Relaxed crystal structures

Na2SnO3 (Cmcm), no spin, relaxed in r2SCAN+rVV10:
{"group": "Cmcm", "cell": {"a": 11.763, "b": 6.628, "c": 4.451}, "sites": [["Na", "8g", 0.1783, 0.1538, 0.25], ["Sn", "4c", 0, 0.6795, 0.25], ["O", "4c", 0, 0.3729, 0.25], ["O", "8g", 0.1464, 0.808, 0.25]]}

BaZn(CN2)2 (Pbca), relaxed in r2SCAN+rVV10:
{"group": "Pbca", "cell": {"a": 6.749, "b": 11.876, "c": 11.924}, "sites": [["Ba", "8c", 0.0375, 0.159, 0.1286], ["Zn", "8c", 0.2242, 0.5828, 0.8752], ["C", "8c", 0.0206, 0.1119, 0.4243], ["C", "8c", 0.1044, 0.6335, 0.669], ["N", "8c", 0.0165, 0.5808, 0.596], ["N", "8c", 0.0899, 0.6537, 0.0056], ["N", "8c", 0.1292, 0.0743, 0.3502], ["N", "8c", 0.1928, 0.6856, 0.7426]]}
